Relaxed surfaces of Zr3BeB5 (P-62m)

Miller indices refer to the conventional cell with roughly a = 5.6 Å, c = 3.5 Å. A slab's termination, or an adsorbate's site, needn't be the most stable one. Unless it was free, the lattice is the bulk crystal's, which may come from another functional.

A (0001) slab with Zr3 beyond the crystal's formula (B15Be3Zr12), relaxed in r2SCAN:
30
Lattice="5.6271 0 0 -2.8136 4.8732 0 0 0 25.556" pbc="T T F"
Zr 1.892 0 7.564
Zr -0.946 1.639 7.564
Zr 1.868 3.235 7.564
B 3.674 0 9.241
B 2.814 1.624 9.243
B 0.977 1.692 9.241
B -1.837 3.182 9.241
B 0 3.249 9.243
Be 0 0 9.261
Zr 1.896 0 11.016
Zr -0.948 1.642 11.016
Zr 1.866 3.232 11.016
Be 0 0 12.778
B 3.668 0 12.778
B 2.814 1.624 12.778
B 0.98 1.697 12.778
B -1.834 3.176 12.778
B 0 3.249 12.778
Zr 1.896 0 14.54
Zr -0.948 1.642 14.54
Zr 1.866 3.232 14.54
Be 0 0 16.295
B 3.674 0 16.315
B 2.814 1.624 16.313
B 0.977 1.692 16.315
B -1.837 3.182 16.315
B 0 3.249 16.313
Zr 1.892 0 17.992
Zr -0.946 1.639 17.992
Zr 1.868 3.235 17.992
